Relaxed point defects in AgLuCu3In3Si4S16 (P-4)

Each is one defect in a periodic cell, named by the atoms that it adds and removes. Nearby atoms may have rearranged, and its site needn't be the most stable one. Unless it was free, the lattice is the bulk crystal's, which may come from another functional.

One In vacancy (Ag4Cu12In11Lu4S64Si16, charge -3), relaxed in r2SCAN:
111
Lattice="11.3084 0 0 0 11.3084 0 0 0 19.7892" pbc="T T T"
Lu 2.827 2.826 0
Ag 5.644 5.672 0.017
Lu 2.828 8.479 0.013
Lu 8.482 8.481 -0.001
Ag 0.016 11.285 0.017
S 6.924 1.541 1.546
S 4.394 4.104 1.55
S 10.04 4.11 1.547
S 1.241 7.179 1.529
S 4.413 9.782 1.528
S 1.262 1.547 1.551
S 6.93 7.202 1.558
S 10.034 9.761 1.558
Si 5.659 2.821 2.695
Si 11.305 2.83 2.696
Si 5.663 8.498 2.686
Si 11.3 8.464 2.686
S 4.292 7.253 3.724
S 1.362 9.708 3.726
S 4.305 1.598 3.781
S 9.957 1.584 3.767
S 1.352 4.053 3.782
S 7.007 4.068 3.766
S 9.968 7.232 3.791
S 6.995 9.729 3.791
Cu 8.482 2.826 5.043
Cu 2.829 8.481 5.019
Cu 2.829 2.828 5.089
Cu 8.481 8.48 5.054
In 0.052 0.001 5.152
In 5.615 0.004 5.225
In 0.04 5.647 5.224
In 5.602 5.65 5.15
S 1.64 1.361 6.406
S 7.312 1.375 6.398
S 4.014 4.292 6.408
S 9.651 4.278 6.398
S 7.264 7.031 6.387
S 1.665 7.064 6.378
S 3.993 9.893 6.38
S 9.697 9.928 6.387
Si 8.51 0 7.516
Si 8.452 5.652 7.516
Si 2.914 0.048 7.579
Si 2.741 5.604 7.583
S 9.881 1.201 8.601
S 4.188 1.293 8.555
S 1.466 4.358 8.557
S 7.081 4.45 8.599
S 4.195 6.856 8.582
S 9.849 6.851 8.585
S 1.466 10.104 8.584
S 7.115 10.113 8.588
Cu 5.59 0.073 9.826
Cu 0.058 5.581 9.818
In 8.482 2.827 9.911
In 2.829 8.477 9.867
In 8.481 8.48 9.887
Cu 0.062 0.058 9.964
Cu 5.59 5.583 9.956
S 1.286 1.464 11.228
S 6.861 1.468 11.207
S 4.369 4.192 11.236
S 10.106 4.182 11.207
S 1.203 7.082 11.185
S 6.854 7.12 11.199
S 10.108 9.84 11.202
S 4.451 9.877 11.186
Si 0.05 2.737 12.213
Si 5.611 2.916 12.211
Si 0 8.448 12.272
Si 5.657 8.513 12.272
S 4.292 1.644 13.382
S 9.891 1.656 13.41
S 1.369 4.013 13.379
S 7.076 3.993 13.412
S 4.281 7.315 13.391
S 9.927 7.26 13.401
S 1.376 9.647 13.39
S 7.04 9.699 13.401
In 0.005 0.035 14.56
In 5.653 0.052 14.63
In 0.007 5.598 14.628
In 5.653 5.616 14.558
Cu 2.825 2.829 14.693
Cu 2.829 8.481 14.739
Cu 8.484 8.48 14.728
Cu 8.486 2.826 14.769
S 1.599 1.347 16.004
S 4.058 4.307 16.003
S 1.589 7 16.017
S 7.236 6.993 15.998
S 4.069 9.96 16.018
S 9.73 9.968 15.998
S 7.253 1.359 16.064
S 9.716 4.295 16.065
Si 2.835 5.657 17.092
Si 8.468 5.662 17.103
Si 2.822 11.305 17.092
Si 8.497 11.298 17.103
S 4.105 1.264 18.236
S 1.552 4.389 18.235
S 4.112 6.924 18.242
S 9.764 6.93 18.23
S 1.546 10.036 18.24
S 7.201 10.03 18.228
S 9.782 1.241 18.26
S 7.184 4.41 18.258
Ag 5.675 0.013 19.766
Lu 8.482 2.827 19.777
Ag 11.29 5.636 19.767

One In vacancy (Ag4Cu12In11Lu4S64Si16, charge -2, atomic moments summing to 0.8 μB), relaxed in r2SCAN:
111
Lattice="11.3084 0 0 0 11.3084 0 0 0 19.7892" pbc="T T T"
Lu 2.828 2.826 -0.001
Ag 5.636 5.675 0.014
Lu 2.827 8.481 0.012
Lu 8.481 8.481 -0.001
Ag 0.02 11.285 0.013
S 1.241 7.177 1.532
S 4.413 9.784 1.533
S 1.262 1.544 1.554
S 6.924 1.542 1.553
S 4.393 4.108 1.554
S 10.04 4.109 1.553
S 6.926 7.197 1.559
S 10.037 9.765 1.559
Si 5.658 2.824 2.694
Si 11.306 2.828 2.694
Si 5.662 8.496 2.682
Si 11.3 8.465 2.681
S 4.293 7.259 3.738
S 1.362 9.7 3.739
S 4.299 1.601 3.781
S 9.953 1.587 3.773
S 1.357 4.051 3.782
S 7.01 4.064 3.773
S 9.958 7.236 3.784
S 7.005 9.725 3.785
Cu 2.827 8.48 5.043
In 0.044 0.001 5.136
Cu 2.827 2.826 5.095
Cu 8.482 2.826 5.056
In 5.611 5.65 5.135
Cu 8.481 8.481 5.057
In 0.033 5.656 5.182
In 5.621 11.305 5.183
S 1.632 1.361 6.412
S 7.292 1.374 6.403
S 4.023 4.29 6.411
S 9.672 4.279 6.403
S 7.269 7.031 6.392
S 1.653 7.051 6.396
S 4.002 9.908 6.396
S 9.694 9.931 6.392
Si 8.499 0 7.506
Si 8.464 5.653 7.505
Si 2.899 0.048 7.574
Si 2.757 5.603 7.574
S 9.869 1.201 8.597
S 4.153 1.291 8.611
S 1.506 4.359 8.613
S 7.097 4.45 8.597
S 4.192 6.852 8.594
S 9.855 6.86 8.584
S 1.464 10.106 8.593
S 7.109 10.101 8.584
Cu 5.585 0.065 9.806
Cu 0.071 5.587 9.8
In 8.483 2.825 9.911
In 2.829 8.48 9.87
In 8.481 8.479 9.885
Cu 0.052 0.057 9.979
Cu 5.601 5.588 9.974
S 1.28 1.465 11.208
S 6.861 1.464 11.2
S 4.375 4.187 11.211
S 10.106 4.188 11.198
S 1.196 7.099 11.182
S 6.867 7.109 11.208
S 10.096 9.847 11.21
S 4.459 9.862 11.184
Si 0.045 2.752 12.214
Si 5.613 2.899 12.217
Si 0.001 8.46 12.286
Si 5.657 8.498 12.284
S 4.291 1.637 13.375
S 9.902 1.649 13.391
S 1.367 4.015 13.372
S 7.065 4.002 13.392
S 4.28 7.295 13.387
S 9.927 7.264 13.396
S 1.379 9.665 13.387
S 7.039 9.694 13.394
In -0.001 0.032 14.598
In 5.652 0.042 14.641
In 0.007 5.609 14.641
In 5.66 5.62 14.598
Cu 2.828 2.827 14.688
Cu 8.484 2.826 14.747
Cu 2.829 8.481 14.729
Cu 8.484 8.481 14.725
S 1.601 1.353 16.004
S 7.258 1.357 16.048
S 4.056 4.3 16.003
S 9.709 4.296 16.048
S 1.589 7.005 16.011
S 7.239 7.002 16.002
S 4.068 9.957 16.011
S 9.728 9.959 16.002
Si 2.832 5.656 17.092
Si 8.47 5.663 17.105
Si 2.826 11.306 17.092
Si 8.496 11.298 17.106
S 4.11 1.265 18.228
S 1.547 4.389 18.227
S 4.11 6.924 18.233
S 9.768 6.927 18.226
S 1.546 10.037 18.232
S 7.197 10.033 18.225
S 9.782 1.242 18.252
S 7.183 4.411 18.252
Ag 5.676 0.02 19.768
Lu 8.482 2.826 19.779
Ag 11.289 5.63 19.768

One interstitial S atom (Ag4Cu12In12Lu4S65Si16, charge -2), relaxed in r2SCAN:
113
Lattice="11.3084 0 0 0 11.3084 0 0 0 19.7892" pbc="T T T"
Lu 2.742 2.325 0.091
Lu 8.893 2.839 0.141
Lu 8.06 8.487 0.149
Lu 2.889 8.957 0.07
Ag 11.224 5.632 0.168
Ag 5.728 5.684 0.158
S 0.181 2.161 0.887
S 5.441 9.253 0.897
S 2.747 11.285 1.075
S 7.03 1.564 1.508
S 4.334 3.916 1.462
S 1.312 7.38 1.486
S 9.941 9.745 1.501
S 9.661 4.575 1.988
S 7.243 6.762 1.972
Si 5.65 2.75 2.62
Si 11.296 8.555 2.631
Si 11.002 3.117 2.691
Si 5.92 8.239 2.675
S 1.343 4.005 3.731
S 4.281 7.326 3.717
S 4.316 1.517 3.78
S 9.873 1.677 3.836
S 7.075 9.643 3.836
S 1.311 9.775 3.815
S 6.904 3.948 3.869
S 10.025 7.36 3.868
Cu 2.838 2.773 5.03
In 5.598 5.667 5.045
Cu 2.81 8.531 5.049
In 11.274 0.072 5.1
In 0.035 5.665 5.065
In 5.675 11.25 5.096
Cu 8.418 2.817 5.173
Cu 8.526 8.498 5.174
S 1.622 1.391 6.433
S 4.004 4.281 6.373
S 9.698 4.301 6.398
S 1.633 7.038 6.398
S 7.243 7.012 6.399
S 4.032 9.922 6.435
S 7.228 1.344 6.476
S 9.717 9.974 6.471
Si 2.826 0.002 7.51
Si 2.823 5.653 7.487
Si 8.471 5.655 7.483
Si 8.474 0.002 7.552
S 4.2 1.211 8.612
S 9.851 1.219 8.638
S 1.453 4.436 8.582
S 7.11 4.425 8.578
S 4.199 6.864 8.582
S 9.84 6.879 8.575
S 1.454 10.102 8.613
S 7.105 10.092 8.644
In 2.833 2.836 9.918
In 8.482 2.844 9.933
Cu 5.655 5.645 9.879
Cu 11.3 5.659 9.871
In 2.826 8.474 9.913
In 8.48 8.468 9.934
Cu 0.005 11.307 9.947
Cu 5.643 0.005 9.951
S 1.217 1.478 11.24
S 6.865 1.482 11.245
S 4.446 4.216 11.214
S 10.101 4.222 11.214
S 1.211 7.088 11.199
S 6.866 7.081 11.211
S 4.44 9.825 11.244
S 10.104 9.822 11.246
Si 0.008 2.863 12.333
Si 5.663 2.868 12.344
Si 0.001 8.432 12.338
Si 5.654 8.439 12.333
S 4.296 1.661 13.417
S 9.926 1.662 13.391
S 1.383 4.093 13.393
S 7.028 4.097 13.423
S 4.283 7.2 13.389
S 9.948 7.201 13.418
S 1.378 9.632 13.408
S 7.053 9.643 13.379
In 5.723 0.025 14.683
Cu 2.848 2.914 14.729
Cu 8.531 2.922 14.745
Cu 2.827 8.376 14.725
Cu 8.447 8.386 14.731
In 11.271 11.276 14.675
In 5.626 5.643 14.824
In 0.035 5.65 14.822
S 1.584 1.364 15.874
S 4.094 9.931 15.864
S 9.671 9.904 15.94
S 7.323 1.395 15.96
S 4.041 4.308 16.138
S 9.726 4.325 16.142
S 1.634 6.974 16.129
S 7.248 6.981 16.12
Si 2.826 11.282 16.929
Si 8.499 11.295 17.078
Si 2.836 5.644 17.347
Si 8.479 5.657 17.29
S 1.538 9.877 17.817
S 4.099 1.383 17.863
S 7.124 10.103 18.114
S 9.84 1.121 18.204
S 7.313 4.307 18.427
S 9.634 7 18.445
S 1.586 4.362 18.466
S 4.085 6.944 18.451
Ag 5.621 0.426 19.577
Ag 0.284 10.92 19.781

One interstitial S atom (Ag4Cu12In12Lu4S65Si16, charge -1, atomic moments summing to 0.7 μB), relaxed in r2SCAN:
113
Lattice="11.3084 0 0 0 11.3084 0 0 0 19.7892" pbc="T T T"
Lu 2.777 2.405 0.071
Lu 8.863 2.864 0.129
Ag 5.732 5.7 0.144
Lu 2.907 8.866 0.079
Ag 11.223 5.611 0.169
Lu 8.073 8.515 0.172
S 0.2 2.233 0.839
S 5.382 9.323 0.95
S 2.612 11.279 1.037
S 10.008 9.762 1.445
S 7.027 1.574 1.497
S 4.344 3.953 1.472
S 1.32 7.346 1.497
S 9.672 4.548 1.99
S 7.218 6.786 1.95
Si 5.653 2.762 2.618
Si 11.305 8.552 2.624
Si 10.999 3.091 2.728
Si 5.91 8.257 2.698
S 4.306 1.497 3.729
S 1.336 3.984 3.743
S 4.289 7.321 3.731
S 9.877 1.626 3.809
S 10.021 7.357 3.844
S 7.086 9.653 3.833
S 1.319 9.762 3.814
S 6.91 3.942 3.871
Cu 2.852 2.75 5.024
In 11.285 0.046 5.129
In 0.032 5.672 5.073
In 5.605 5.661 5.068
Cu 2.811 8.522 5.059
In 5.671 11.254 5.098
Cu 8.443 2.802 5.157
Cu 8.527 8.49 5.166
S 1.625 1.39 6.432
S 4.004 4.268 6.371
S 9.703 4.296 6.392
S 1.635 7.031 6.4
S 7.25 7.009 6.401
S 4.033 9.921 6.432
S 7.234 1.344 6.462
S 9.714 9.957 6.478
Si 2.83 0.001 7.514
Si 2.824 5.642 7.492
Si 8.474 5.648 7.488
Si 8.471 11.306 7.553
S 4.202 1.211 8.614
S 9.845 1.217 8.636
S 1.45 4.427 8.581
S 7.109 4.421 8.579
S 4.205 6.855 8.578
S 9.844 6.872 8.575
S 1.459 10.1 8.615
S 7.102 10.086 8.64
In 2.831 2.833 9.922
In 8.478 2.84 9.938
Cu 5.656 5.64 9.889
Cu 11.302 5.653 9.876
In 2.83 8.464 9.91
In 8.478 8.46 9.929
Cu 0.001 11.303 9.944
Cu 5.646 0.002 9.95
S 1.215 1.473 11.245
S 4.443 4.208 11.226
S 10.097 4.221 11.219
S 1.215 7.083 11.204
S 6.864 7.082 11.22
S 4.435 9.827 11.243
S 10.099 9.819 11.245
S 6.865 1.473 11.253
Si 0.007 2.862 12.33
Si 5.664 2.86 12.348
Si -0.001 8.429 12.331
Si 5.647 8.442 12.331
S 4.294 1.657 13.433
S 9.922 1.665 13.396
S 1.38 4.088 13.403
S 7.035 4.086 13.427
S 4.275 7.21 13.398
S 9.943 7.2 13.413
S 1.377 9.638 13.4
S 7.04 9.641 13.397
In 11.268 11.277 14.649
In 5.713 0.021 14.69
Cu 2.838 2.907 14.739
Cu 2.81 8.39 14.73
Cu 8.451 8.382 14.73
Cu 8.529 2.919 14.758
In 5.637 5.648 14.799
In 0.025 5.651 14.811
S 1.572 1.36 15.899
S 4.075 9.923 15.899
S 9.696 9.883 15.946
S 7.337 1.375 15.975
S 4.042 4.319 16.125
S 1.62 6.986 16.135
S 7.247 6.981 16.121
S 9.728 4.326 16.156
Si 2.825 11.295 16.941
Si 8.5 11.253 17.066
Si 2.844 5.657 17.319
Si 8.47 5.657 17.291
S 4.11 1.384 17.885
S 1.52 9.899 17.892
S 7.117 10.073 18.104
S 9.829 1.091 18.229
S 7.287 4.302 18.412
S 4.103 6.957 18.422
S 1.6 4.374 18.455
S 9.616 6.988 18.474
Ag 5.671 0.428 19.539
Ag 0.343 11.173 19.706

One interstitial Ag atom (Ag5Cu12In12Lu4S64Si16, charge +1), relaxed in r2SCAN:
113
Lattice="11.3084 0 0 0 11.3084 0 0 0 19.7892" pbc="T T T"
Lu 8.475 2.818 -0.001
Ag 5.63 5.607 0.009
Ag 0.019 5.695 0.005
Lu 8.486 8.487 -0.001
S 1.194 1.595 1.391
S 4.458 9.71 1.398
S 10.045 4.135 1.542
S 6.915 7.17 1.542
S 6.919 1.512 1.587
S 4.368 4.098 1.59
S 1.285 7.205 1.584
S 10.044 9.793 1.582
Ag 2.835 0.014 2.528
Si 5.668 2.828 2.676
Si 11.292 2.854 2.674
Si 5.67 8.45 2.677
Si 11.298 8.479 2.671
S 9.957 1.593 3.752
S 1.374 4.044 3.756
S 7.017 4.042 3.783
S 4.28 7.263 3.76
S 9.95 7.268 3.782
S 7.006 9.714 3.752
S 4.336 1.624 3.892
S 1.325 9.686 3.881
Cu 8.499 2.822 5.065
Cu 2.784 2.855 5.118
In 0.003 5.652 5.112
In 5.651 5.655 5.113
Cu 2.855 8.452 5.113
Cu 8.464 8.485 5.064
In 11.259 0.037 5.201
In 5.706 11.266 5.208
S 1.618 1.383 6.436
S 7.298 1.39 6.428
S 4.04 4.285 6.418
S 9.696 4.276 6.398
S 1.611 7.024 6.418
S 7.269 7.031 6.397
S 4.033 9.922 6.437
S 9.669 9.915 6.426
Si 2.827 0 7.534
Si 2.827 5.655 7.518
Si 8.482 5.654 7.495
Si 8.483 11.306 7.534
S 4.209 1.221 8.592
S 9.864 1.215 8.597
S 1.452 4.435 8.591
S 7.108 4.433 8.571
S 4.203 6.874 8.591
S 9.856 6.874 8.572
S 1.447 10.086 8.594
S 7.1 10.09 8.597
Cu 5.652 0.001 9.911
In 2.827 2.829 9.919
In 8.482 2.834 9.912
Cu 5.66 5.649 9.892
Cu 11.302 5.657 9.894
In 2.826 8.476 9.922
In 8.481 8.472 9.912
Cu 0.003 11.305 9.913
S 1.217 1.453 11.225
S 6.875 1.453 11.218
S 4.443 4.206 11.216
S 10.091 4.209 11.217
S 1.21 7.1 11.218
S 6.87 7.098 11.217
S 4.437 9.854 11.224
S 10.088 9.852 11.219
Si 5.655 2.828 12.302
Si 11.306 2.832 12.304
Si 5.655 8.475 12.304
Si 11.306 8.478 12.305
S 4.27 1.613 13.377
S 9.923 1.622 13.386
S 1.379 4.046 13.385
S 7.037 4.038 13.386
S 4.274 7.26 13.385
S 9.924 7.267 13.389
S 1.382 9.693 13.379
S 7.04 9.684 13.384
In 11.304 -0.001 14.665
Cu 2.826 2.827 14.701
Cu 8.482 2.833 14.72
In 5.661 5.653 14.682
In 11.301 5.653 14.684
Cu 2.829 8.48 14.702
Cu 8.479 8.473 14.721
In 5.657 11.306 14.662
S 1.598 1.367 16.004
S 7.249 1.361 16.009
S 4.051 4.282 16.008
S 9.705 4.293 16.032
S 1.604 7.024 16.009
S 7.255 7.014 16.033
S 4.056 9.94 16.004
S 9.709 9.946 16.01
Si 2.826 -0.001 17.072
Si 8.481 0.001 17.09
Si 2.827 5.653 17.083
Si 8.481 5.654 17.122
S 4.127 1.265 18.189
S 9.764 1.282 18.206
S 1.508 4.418 18.207
S 7.189 4.383 18.246
S 4.147 6.888 18.207
S 9.773 6.925 18.243
S 1.528 10.044 18.193
S 7.199 10.033 18.214
Ag 5.721 0.089 19.711
Lu 2.869 2.88 19.696
Lu 2.787 8.427 19.697
Ag 11.23 11.222 19.704

One interstitial Lu atom (Ag4Cu12In12Lu5S64Si16, charge +3), loosely relaxed in r2SCAN:
113
Lattice="11.3084 0 0 0 11.3084 0 0 0 19.7892" pbc="T T T"
Lu 8.633 2.809 0.038
Lu 8.545 8.484 0.004
Ag 5.615 5.863 0.171
S 1.018 1.774 1.237
S 4.375 3.686 1.3
Lu 3.415 1.099 1.492
S 1.213 7.22 1.515
S 4.411 9.846 1.476
S 9.979 4.257 1.63
S 6.918 7.308 1.621
S 9.968 9.819 1.641
S 7.103 1.489 1.655
Si 5.827 2.86 2.673
Si 11.255 2.919 2.684
Si 11.298 8.522 2.681
Si 5.655 8.564 2.78
S 1.383 4.085 3.735
S 7.042 4.186 3.738
S 4.249 7.316 3.747
S 1.38 9.783 3.723
S 9.945 1.651 3.777
S 9.966 7.297 3.797
S 7.015 9.779 3.833
S 4.431 1.674 3.867
In 11.291 0.033 5.123
Cu 2.786 2.88 5.074
Cu 8.468 2.888 5.057
In 0.001 5.661 5.126
Cu 2.771 8.515 5.058
Cu 8.501 8.504 5.101
In 5.617 5.729 5.164
In 5.707 11.243 5.357
S 1.624 1.395 6.387
S 7.296 1.446 6.445
S 4.027 4.301 6.402
S 9.677 4.299 6.407
S 1.602 7.053 6.406
S 7.266 7.07 6.42
S 3.976 9.911 6.448
S 9.693 9.969 6.419
Si 2.788 0.02 7.535
Si 8.509 0.045 7.536
Si 2.804 5.676 7.511
Si 8.47 5.672 7.514
S 4.181 1.239 8.583
S 9.878 1.258 8.612
S 1.423 4.445 8.568
S 7.087 4.454 8.584
S 4.186 6.883 8.589
S 9.848 6.887 8.59
S 1.405 10.114 8.597
S 7.106 10.125 8.572
Cu 5.634 0.009 9.882
Cu 11.284 0.011 9.942
In 2.791 2.845 9.903
In 8.467 2.854 9.912
Cu 5.622 5.651 9.9
Cu 11.293 5.655 9.905
In 2.79 8.49 9.895
In 8.465 8.492 9.899
S 6.857 1.446 11.209
S 1.209 1.457 11.248
S 4.41 4.208 11.234
S 10.082 4.214 11.243
S 1.202 7.1 11.23
S 6.833 7.121 11.212
S 4.405 9.882 11.203
S 10.063 9.859 11.246
Si 5.63 2.812 12.277
Si 11.282 2.822 12.314
Si 5.618 8.508 12.273
Si 11.288 8.473 12.303
S 4.251 1.599 13.384
S 9.904 1.608 13.414
S 7.049 3.996 13.365
S 4.234 7.303 13.388
S 9.885 7.26 13.386
S 1.369 9.686 13.396
S 7.009 9.671 13.406
S 1.34 4.013 13.457
In 5.75 5.727 14.507
Cu 2.783 2.732 14.725
Cu 8.428 2.778 14.739
In 11.204 5.616 14.672
Cu 2.795 8.493 14.744
Cu 8.455 8.457 14.727
In 5.621 11.285 14.651
In 11.297 11.301 14.667
S 4.001 4.391 15.851
S 1.476 7.055 16.032
S 9.693 9.927 16.003
S 1.599 1.326 16.108
S 7.176 1.348 16.057
S 9.623 4.233 16.076
S 7.214 7.008 16.069
S 4.05 9.922 16.089
Si 2.72 5.716 17.046
Si 8.421 5.626 17.122
Si 2.741 11.195 17.15
Si 8.466 11.287 17.081
S 9.776 1.237 18.177
S 4.178 6.861 18.152
S 7.205 9.95 18.171
Lu 4.431 3.577 18.342
S 1.87 4.273 18.307
S 1.485 9.932 18.299
S 7.082 4.346 18.378
S 9.725 6.713 18.374
S 3.947 1.055 18.606
Ag 6.012 0.039 19.777
Ag 0.205 5.441 19.785
Lu 2.853 8.366 19.769
Ag 11.178 11.188 19.77

One interstitial Lu atom (Ag4Cu12In12Lu5S64Si16, charge +2, atomic moments summing to 0.5 μB), relaxed in r2SCAN:
113
Lattice="11.3084 0 0 0 11.3084 0 0 0 19.7892" pbc="T T T"
Lu 8.573 2.778 0.044
Lu 8.542 8.486 0.019
Ag 5.524 5.92 0.205
S 1.098 1.689 1.311
Lu 3.574 1.163 1.425
S 4.379 3.782 1.39
S 1.24 7.245 1.493
S 4.443 9.869 1.483
S 10.007 4.195 1.591
S 6.931 7.302 1.638
S 9.995 9.82 1.627
S 7.017 1.479 1.66
Si 5.778 2.857 2.724
Si 11.294 2.877 2.663
Si 0 8.51 2.671
Si 5.67 8.581 2.779
S 1.385 4.072 3.739
S 1.383 9.753 3.736
S 9.95 1.644 3.769
S 7.056 4.164 3.759
S 4.266 7.325 3.757
S 9.965 7.281 3.778
S 4.42 1.657 3.925
S 7.027 9.785 3.86
In 11.299 0.021 5.091
Cu 2.783 2.868 5.091
Cu 8.489 2.874 5.064
In 0.008 5.655 5.102
In 5.629 5.726 5.143
Cu 2.785 8.51 5.072
Cu 8.514 8.502 5.094
In 5.698 11.254 5.366
S 1.617 1.373 6.395
S 4.035 4.304 6.4
S 9.693 4.298 6.408
S 1.602 7.041 6.407
S 7.276 7.065 6.414
S 9.715 9.962 6.421
S 7.32 1.437 6.453
S 3.981 9.896 6.47
Si 2.783 0.001 7.54
Si 8.529 0.038 7.532
Si 2.809 5.668 7.507
Si 8.478 5.67 7.504
S 4.18 1.223 8.587
S 9.892 1.248 8.623
S 1.43 4.435 8.568
S 7.094 4.456 8.58
S 4.184 6.875 8.595
S 9.852 6.886 8.587
S 1.402 10.102 8.617
S 7.118 10.127 8.573
Cu 5.64 0.003 9.886
In 2.797 2.836 9.901
In 8.465 2.845 9.9
Cu 5.631 5.649 9.898
Cu 11.295 5.65 9.892
In 2.792 8.48 9.904
In 8.463 8.485 9.895
Cu 11.288 0.004 9.956
S 6.857 1.449 11.208
S 4.416 4.203 11.224
S 10.075 4.213 11.224
S 1.193 7.093 11.226
S 6.839 7.114 11.211
S 10.057 9.847 11.246
S 4.412 9.869 11.204
S 1.209 1.462 11.253
Si 5.636 2.818 12.283
Si 11.276 2.832 12.309
Si 5.621 8.494 12.282
Si 11.279 8.461 12.306
S 4.257 1.612 13.387
S 9.89 1.619 13.394
S 1.329 4.035 13.438
S 7.046 4.007 13.372
S 9.879 7.247 13.387
S 4.238 7.281 13.38
S 1.358 9.678 13.384
S 7.003 9.668 13.41
In 11.29 0.002 14.644
In 5.718 5.701 14.556
Cu 2.789 2.77 14.704
Cu 8.432 2.785 14.744
In 11.198 5.611 14.696
Cu 2.788 8.476 14.72
Cu 8.451 8.451 14.727
In 5.617 11.289 14.663
S 4.001 4.384 15.908
S 1.57 1.358 16.044
S 1.475 7.049 16.015
S 4.02 9.936 16.039
S 9.695 9.932 15.981
S 7.193 1.341 16.056
S 9.618 4.233 16.094
S 7.217 6.994 16.067
Si 2.724 5.738 17.074
Si 2.701 11.218 17.1
Si 8.473 11.276 17.084
Si 8.407 5.618 17.153
S 7.21 9.918 18.143
S 9.763 1.206 18.22
S 4.134 6.943 18.162
S 1.415 9.91 18.151
S 1.839 4.307 18.323
S 7.071 4.368 18.405
S 9.722 6.743 18.361
Lu 4.385 3.582 18.468
S 3.892 1.067 18.569
Ag 6.001 0.054 19.677
Ag 0.176 5.486 19.784
Lu 2.822 8.523 19.754
Ag 11.279 11.17 19.759

One interstitial Cu atom (Ag4Cu13In12Lu4S64Si16, charge +1), relaxed in r2SCAN:
113
Lattice="11.3084 0 0 0 11.3084 0 0 0 19.7892" pbc="T T T"
Ag 5.661 5.664 0.004
Ag 5.648 11.296 0.002
S 1.267 1.518 1.521
S 6.916 1.527 1.549
S 10.039 4.134 1.523
S 1.263 7.176 1.538
S 10.045 9.786 1.537
S 4.39 4.126 1.551
S 6.918 7.188 1.578
S 4.389 9.775 1.577
Si -0.001 2.826 2.603
Si -0.001 8.481 2.628
Si 5.653 2.825 2.651
Si 5.653 8.481 2.685
S 9.932 1.606 3.7
S 1.376 4.042 3.701
S 9.925 7.28 3.737
S 1.383 9.681 3.736
S 4.291 1.6 3.757
S 7.014 4.049 3.758
S 4.289 7.26 3.797
S 7.017 9.701 3.797
Cu 2.817 2.83 5.021
Cu 8.49 2.812 5.018
In 0.023 5.675 4.972
In 11.285 11.283 4.971
In 5.659 0.013 5.096
In 5.647 5.638 5.094
Cu 2.807 8.46 5.081
Cu 8.5 8.501 5.081
S 1.534 1.421 6.353
S 7.291 1.41 6.395
S 4.015 4.242 6.393
S 9.772 4.231 6.353
S 1.579 6.995 6.402
S 7.339 6.964 6.377
S 3.967 9.997 6.378
S 9.726 9.968 6.402
Si 2.78 0.04 7.512
Si 8.519 0.047 7.468
Cu 0.007 2.836 7.484
Si 2.789 5.606 7.464
Si 8.526 5.614 7.511
S 4.169 1.254 8.572
S 9.903 1.296 8.62
S 1.406 4.36 8.623
S 7.139 4.399 8.571
S 4.142 6.797 8.594
S 9.889 6.848 8.576
S 1.417 10.115 8.578
S 7.167 10.165 8.599
Cu 0.009 0.008 9.936
Cu 5.63 0.022 9.876
Cu 5.678 5.632 9.873
Cu 11.3 5.647 9.932
In 2.813 8.486 9.882
In 8.493 8.475 9.884
In 2.85 2.804 10.011
In 8.461 2.85 10.01
S 6.848 1.44 11.237
S 4.462 4.215 11.238
S 1.217 7.114 11.214
S 6.868 7.11 11.178
S 10.089 9.848 11.215
S 4.439 9.85 11.178
S 1.21 1.443 11.273
S 10.099 4.212 11.274
Si 5.654 2.827 12.344
Si -0.001 8.481 12.318
Si 5.655 8.482 12.286
Si -0.001 2.826 12.365
S 4.27 1.611 13.407
S 9.921 1.608 13.419
S 1.385 4.046 13.419
S 7.037 4.043 13.407
S 4.279 7.269 13.37
S 9.926 7.267 13.392
S 1.382 9.694 13.392
S 7.031 9.695 13.37
Cu 2.83 2.826 14.741
Cu 8.477 2.828 14.741
In 5.653 5.669 14.704
In 11.306 5.668 14.719
Cu 2.835 8.477 14.71
Cu 8.474 8.485 14.71
In 0.002 11.296 14.717
In 5.656 11.294 14.704
S 1.605 1.358 16.034
S 7.248 1.36 16.029
S 4.059 4.295 16.029
S 9.703 4.296 16.034
S 1.614 7.027 16.027
S 7.257 7.029 16.024
S 4.052 9.934 16.024
S 9.695 9.936 16.026
Si 2.833 5.658 17.121
Si 8.477 5.663 17.121
Si 2.832 11.301 17.121
Si 8.475 11.304 17.119
S 4.135 1.255 18.227
S 9.776 1.269 18.215
S 1.532 4.386 18.217
S 7.175 4.399 18.227
S 4.132 6.921 18.233
S 9.775 6.934 18.222
S 1.534 10.029 18.221
S 7.177 10.041 18.23
Lu 2.838 2.829 19.765
Lu 8.468 2.825 19.765
Ag 0.001 5.658 19.753
Lu 2.838 8.484 19.783
Lu 8.468 8.479 19.782
Ag 11.305 11.303 19.75
